Relaxed structures from a DFT study of the gas-phase protolysis TaF5 + CH3OH → Ta(CH3O)F4 + HF

They can include metastable forms and fragments. Learned potentials proposed many of the starting structures.

The reactants' complex (1 C, 5 F, 4 H, 1 O and 1 Ta atoms, singlet), relaxed in ωB97X-D3(BJ):
12
pbc="F F F"
Ta -0.777 -1.234 0.122
F 0.939 -1.468 0.861
F -2.142 -0.4 -0.893
F -0.196 -2.095 -1.448
F -1.184 -0.063 1.555
F -1.686 -2.686 0.825
C 1.135 1.418 0.072
H 1.896 0.75 0.489
H 1.602 2.155 -0.594
H 0.583 1.911 0.886
O 0.239 0.587 -0.7
H -0.41 1.125 -1.174
